Relaxed surfaces of Sc3BeB3S (P3m1)

Miller indices refer to the conventional cell with roughly a = 3.3 Å, c = 10.4 Å. A slab's termination, or an adsorbate's site, needn't be the most stable one. Unless it was free, the lattice is the bulk crystal's, which may come from another functional.

A (0001) slab (12 B, 4 Be, 4 S and 12 Sc atoms), relaxed in r2SCAN with the first 18 atoms held:
32
Lattice="3.3489 0 0 0 5.8004 0 0 0 35.5027" pbc="T T F"
Sc 0 0 12.582
Sc 1.674 2.9 12.582
Be 0 1.933 14.293
Be 1.674 4.834 14.293
B 1.674 0.967 14.411
B 0 3.867 14.411
Sc 0 0 16
Sc 1.674 2.9 16
S 0 1.933 17.751
S 1.674 4.834 17.751
Sc 0 0 19.495
Sc 1.674 2.9 19.495
B 1.674 0.967 21.092
B 0 3.867 21.092
B 0 1.933 21.227
B 1.674 4.834 21.227
Sc 0 0 22.883
Sc 1.674 2.9 22.883
S 1.674 4.82 7.545
Sc 0 5.705 9.145
Sc 1.674 3.005 9.225
B 1.674 0.96 10.806
B 0 1.907 10.79
B 0 3.873 10.805
B 1.674 4.848 10.964
Be 0 1.948 24.56
B 1.674 0.969 24.691
B 0 3.873 24.686
Be 1.674 4.823 24.7
Sc 0 0.073 26.267
Sc 1.674 2.833 26.357
S 0 1.923 27.919

A (0001) slab (6 B, 2 Be, 2 S and 6 Sc atoms), relaxed in r2SCAN with the first 8 atoms held:
16
Lattice="3.3489 0 0 -1.6744 2.9002 0 0 0 33.7594" pbc="T T F"
Be 0 1.933 12.55
B 1.674 0.967 12.668
Sc 0 0 14.257
S 0 1.933 16.008
Sc 0 0 17.751
B 1.674 0.967 19.349
B 0 1.933 19.483
Sc 0 0 21.14
Sc 0 0 7.437
B 1.674 0.967 9.051
B 0 1.933 9.103
Sc 0 0 10.828
B 1.674 0.967 22.835
Be 0 1.933 22.888
Sc 0 0 24.768
S 0 1.933 26.186

A (10-13) slab (15 B, 5 Be, 5 S and 15 Sc atoms), relaxed in r2SCAN with the first 11 atoms held:
40
Lattice="3.3489 0 0 1.6744 13.484 0 0 0 24.5769" pbc="T T F"
B 3.349 11.803 10.48
S 3.349 1.495 11.897
B 1.674 6.021 11.924
Be 3.349 10.466 11.881
Sc 1.674 12.394 12.244
Sc 1.674 3.45 12.283
Sc 3.349 7.91 12.254
B 3.349 5.295 12.576
B 1.674 9.932 12.696
Be 1.674 8.594 14.097
S 3.349 13.107 14.113
S 3.349 5.377 7.34
Be 1.674 0.683 7.424
Sc 3.349 2.771 7.758
Sc 3.349 11.462 7.804
Sc 1.674 7.181 7.917
B 1.674 9.662 7.873
B 3.349 0.188 8.133
B 3.349 9.018 8.371
S 1.674 3.367 9.607
Be 1.674 12.291 9.609
B 3.349 7.843 9.783
Sc 1.674 0.769 9.937
Sc 3.349 5.323 10.038
Sc 1.674 9.745 10.174
B 1.674 7.12 10.421
B 3.349 4.158 14.052
Sc 3.349 1.623 14.367
Sc 1.674 6.019 14.469
Sc 3.349 10.557 14.587
B 1.674 3.464 14.727
B 3.349 8.127 14.987
B 1.674 2.29 16.126
Be 3.349 6.687 16.457
Sc 3.349 4.178 16.643
S 1.674 11.187 16.608
B 3.349 1.638 16.655
Sc 1.674 8.547 16.653
Sc 3.349 13.377 16.689
B 1.674 6 16.831

A (01-13) slab (15 B, 5 Be, 5 S and 15 Sc atoms), relaxed in r2SCAN with the first 12 atoms held:
40
Lattice="3.3489 0 0 -1.6744 13.484 0 0 0 24.5878" pbc="T T F"
B 1.674 9.661 10.491
Be 1.674 1.972 11.924
S 0 6.485 11.908
B 1.674 11.011 11.881
Sc 0 0.04 12.29
Sc 1.674 4.524 12.299
Sc 0 9.064 12.26
B 0 2.685 12.587
B 0 11.533 12.706
Be 0 3.843 14.139
S 1.674 8.356 14.124
B 0 12.883 14.097
S 0 2.713 7.311
Be 0 11.82 7.514
Sc 1.674 0.872 7.755
Sc 0 5.45 7.795
B 1.674 7.237 7.828
Sc 1.674 9.748 7.968
B 1.674 12.348 8.06
B 0 7.842 8.401
Be 0 0.096 9.622
S 1.674 4.616 9.657
B 0 9.114 9.729
Sc 0 2.65 9.992
Sc 0 11.622 10.041
Sc 1.674 7.214 10.163
B 1.674 0.812 10.313
Sc 1.674 1.889 14.398
Sc 1.674 10.927 14.526
Sc 0 6.396 14.574
B 1.674 4.491 14.886
B 1.674 13.384 14.857
B 0 1.214 16.24
Be 1.674 5.776 16.482
S 0 10.358 16.59
Sc 0 12.886 16.56
B 1.674 1.814 16.731
Sc 0 3.704 16.716
Sc 1.674 8.284 16.798
B 0 6.582 16.874

A (10-11) slab (12 B, 4 Be, 4 S and 12 Sc atoms), relaxed in r2SCAN with the first 11 atoms held:
32
Lattice="3.3489 0 0 1.6744 10.7018 0 0 0 27.0038" pbc="T T F"
Sc 1.674 9.181 11.639
B 3.349 7.324 12.121
Sc 3.349 1.77 12.565
B 1.674 6.933 13.015
Be 3.349 10.567 13.033
Sc 3.349 5.133 13.512
S 1.674 3.193 13.97
B 1.674 10.418 13.996
Sc 3.349 8.395 14.431
B 1.674 6.539 14.912
Sc 1.674 0.984 15.357
Be 1.674 1.169 7.438
B 3.349 1.056 8.247
Sc 3.349 9.692 8.831
Sc 1.674 2.381 9.598
B 1.674 8.109 9.628
Be 3.349 0.555 10.157
B 3.349 7.76 10.36
S 3.349 4.003 10.815
Sc 1.674 5.982 10.758
B 1.674 0.51 11.174
B 3.349 6.175 15.759
Be 1.674 9.796 15.93
Sc 1.674 4.322 16.204
S 3.349 2.378 16.771
B 3.349 9.648 16.925
Sc 1.674 7.613 17.237
B 3.349 5.686 17.532
Sc 3.349 0.282 18.297
B 1.674 5.316 18.257
Sc 3.349 3.658 19.009
S 1.674 1.713 19.681
